Relaxed point defects in HoIBr2 (C2/m)

Each is one defect in a periodic cell, named by the atoms that it adds and removes. Nearby atoms may have rearranged, and its site needn't be the most stable one. Unless it was free, the lattice is the bulk crystal's, which may come from another functional.

Se in place of one Br atom (Br23Ho12I12Se, charge +1), relaxed in r2SCAN+rVV10:
48
Lattice="-8.4376 -6.3761 -6.7403 -8.4376 6.3761 -6.7403 4.1638 0 -13.065" pbc="T T T"
I -11.632 -0.02 -24.742
I -8.896 -0.056 -21.624
Ho -7.75 -2.212 -19.891
Ho -7.758 2.122 -19.885
Ho -4.284 4.212 -19.802
I -12.87 0.253 -19.152
Br -10.046 -2.366 -18.343
Br -3.123 2.207 -18.264
Br -6.595 4.072 -18.274
Br -6.56 -4.106 -18.249
Br -3.091 -2.337 -18.148
I -6.634 -0.041 -18.144
Br -9.921 2.349 -18.122
Br -4.058 3.813 -15.079
I -11.071 0.076 -15.048
Br -7.678 -2.091 -14.913
Br -7.603 2.163 -14.931
I -4.034 -0.19 -14.829
Br -0.684 -2.363 -14.677
Br -0.549 2.196 -14.703
Se -3.981 -4.572 -14.399
Ho -6.369 4.17 -13.635
Ho -6.567 -3.973 -13.395
Ho -10.005 -2.057 -13.26
Ho -9.88 2.211 -13.262
Ho -2.857 2.105 -13.216
Ho -2.841 -2.223 -12.962
Br -8.507 4.206 -11.867
Br -8.714 -4.074 -11.752
Br -12.249 -2.304 -11.728
Br -12.132 2.38 -11.701
Br -5.253 -2.376 -11.573
Br -5.091 2.753 -11.647
I -8.776 0.046 -11.51
I -1.922 0.036 -11.27
I -5.985 -0.01 -8.474
Br -9.63 -2.351 -8.373
Br -9.67 2.332 -8.393
I 0.889 0.1 -8.342
Br -6.129 4.116 -8.252
Br -6.093 -4.102 -8.231
Br -2.636 2.389 -8.183
Br -2.631 -2.277 -8.149
Ho -8.427 -4.255 -6.742
Ho -4.958 2.145 -6.672
Ho -4.951 -2.136 -6.617
I -3.851 0.028 -4.864
I -1.092 -0.023 -1.789

Se in place of one Br atom (Br23Ho12I12Se, charge +3), loosely relaxed in r2SCAN+rVV10:
48
Lattice="-8.4376 -6.3761 -6.7403 -8.4376 6.3761 -6.7403 4.1638 0 -13.065" pbc="T T T"
I -11.654 -0.082 -24.758
I -8.841 -0.077 -21.74
Ho -7.69 -2.222 -19.971
Ho -7.548 1.936 -19.978
I -13.284 0.659 -18.74
Br -3.162 2.041 -18.462
Br -10.09 -2.075 -18.447
Br -6.553 3.972 -18.351
Br -6.574 -4.108 -18.295
Br -3.088 -2.356 -18.275
Br -9.783 2.184 -18.206
I -6.537 -0.142 -18.132
I -11.103 0.104 -15.115
Br -4.056 3.786 -15.059
Br -7.56 2.091 -14.929
Br -7.781 -2.193 -14.808
Br -0.41 -2.376 -14.747
Br -0.579 2.138 -14.713
I -4.037 -0.635 -14.617
Ho -6.359 4.037 -13.563
Ho -7.14 -4.374 -13.431
Se -4.528 -3.124 -13.253
Ho -10.174 -1.974 -13.252
Ho -9.876 2.198 -13.315
Ho -2.777 2.326 -13.121
Ho -2.006 -1.922 -12.691
Br -8.527 4.246 -11.91
Br -12.454 -2.363 -11.812
Br -12.13 2.302 -11.752
Br -9.024 -4.067 -11.633
Br -5.109 2.527 -11.65
I -8.841 0.039 -11.522
Br -5.083 -1.818 -11.143
I -1.636 0.427 -11.087
I -5.953 -0.259 -8.805
I 1.13 -0.127 -8.63
Br -9.553 2.279 -8.521
Br -9.595 -2.386 -8.423
Br -6.131 4.036 -8.41
Br -6.114 -4.238 -8.306
Br -2.6 -2.294 -8.222
Br -2.625 2.397 -8.216
Ho -8.438 -4.337 -6.785
Ho -4.976 2.096 -6.807
Ho -8.405 4.198 -6.832
Ho -4.945 -2.314 -6.694
I -3.919 -0.044 -5.023
I -1.156 -0.07 -1.837

Se in place of one Br atom (Br23Ho12I12Se, atomic moments summing to 0.6 μB), loosely relaxed in r2SCAN+rVV10:
48
Lattice="-8.4376 -6.3761 -6.7403 -8.4376 6.3761 -6.7403 4.1638 0 -13.065" pbc="T T T"
I -11.609 -0.01 -24.759
I -8.869 -0.015 -21.645
Ho -7.783 -2.178 -19.867
Ho -7.771 2.156 -19.872
I -13.417 0.093 -18.549
Br -10.094 -2.341 -18.358
Br -6.571 -4.098 -18.257
Br -6.559 4.072 -18.255
Br -3.074 -2.34 -18.152
Br -10.002 2.328 -18.229
Br -3.087 2.263 -18.241
I -6.657 -0.011 -18.112
I -11.007 0.05 -15.066
I -3.965 -0.113 -14.973
Br -7.627 -2.218 -14.918
Br -7.579 2.279 -14.892
Br -4.051 3.951 -14.935
Se -3.99 -4.301 -14.663
Br -0.561 -2.277 -14.67
Br -0.53 2.251 -14.73
Ho -6.431 -4.138 -13.37
Ho -6.329 4.243 -13.394
Ho -9.91 -2.113 -13.299
Ho -9.849 2.198 -13.295
Ho -2.857 2.09 -13.231
Ho -2.883 -2.227 -13.116
Br -12.207 -2.305 -11.779
Br -8.693 -4.072 -11.745
Br -12.137 2.357 -11.737
Br -5.156 2.376 -11.7
Br -8.568 4.134 -11.748
Br -5.238 -2.289 -11.646
I -8.77 0.027 -11.529
I -1.832 0.008 -11.356
I -6.021 -0.015 -8.462
Br -9.646 2.323 -8.368
Br -6.117 -4.078 -8.26
Br -9.632 -2.314 -8.336
I 0.887 0.004 -8.346
Br -6.135 4.103 -8.296
Br -2.632 -2.276 -8.159
Br -2.641 2.36 -8.213
Ho -8.433 -4.239 -6.737
Ho -4.945 2.159 -6.697
Ho -8.437 4.226 -6.744
Ho -4.942 -2.147 -6.635
I -3.848 0.029 -4.884
I -1.099 -0.002 -1.784

Se in place of one Br atom (Br23Ho12I12Se, charge +2, atomic moments summing to 0.7 μB), relaxed in r2SCAN+rVV10:
48
Lattice="-8.4376 -6.3761 -6.7403 -8.4376 6.3761 -6.7403 4.1638 0 -13.065" pbc="T T T"
I -11.619 0.009 -24.723
I -8.906 -0.042 -21.624
Ho -7.756 -2.213 -19.883
Ho -7.759 2.141 -19.863
Ho -4.297 4.193 -19.806
I -12.871 0.226 -19.134
Br -10.055 -2.349 -18.345
Br -3.134 2.198 -18.268
Br -6.597 4.096 -18.267
Br -6.565 -4.1 -18.241
Br -3.09 -2.311 -18.144
I -6.607 -0.03 -18.148
Br -9.931 2.343 -18.119
I -11.081 0.074 -15.057
Br -4.054 3.83 -15.086
Br -7.685 -2.101 -14.93
Br -7.616 2.14 -14.945
I -4.048 -0.197 -14.811
Br -0.702 -2.38 -14.69
Br -0.537 2.206 -14.712
Se -3.955 -4.647 -14.389
Ho -6.378 4.125 -13.633
Ho -6.593 -3.982 -13.404
Ho -10.01 -2.059 -13.266
Ho -9.884 2.21 -13.262
Ho -2.85 2.119 -13.231
Ho -2.816 -2.195 -12.943
Br -8.511 4.217 -11.875
Br -8.722 -4.091 -11.76
Br -12.253 -2.302 -11.727
Br -12.136 2.369 -11.695
Br -5.088 2.722 -11.652
Br -5.242 -2.4 -11.594
I -8.777 0.04 -11.513
I -1.871 0.043 -11.283
I -5.993 -0.018 -8.472
Br -9.639 -2.311 -8.374
I 0.926 0.088 -8.37
Br -9.682 2.334 -8.394
Br -6.096 -4.117 -8.212
Br -2.644 2.376 -8.184
Br -6.128 4.145 -8.233
Br -2.627 -2.263 -8.144
Ho -8.443 -4.201 -6.744
Ho -4.963 2.157 -6.675
Ho -4.94 -2.15 -6.612
I -3.837 0.026 -4.854
I -1.083 -0.006 -1.781
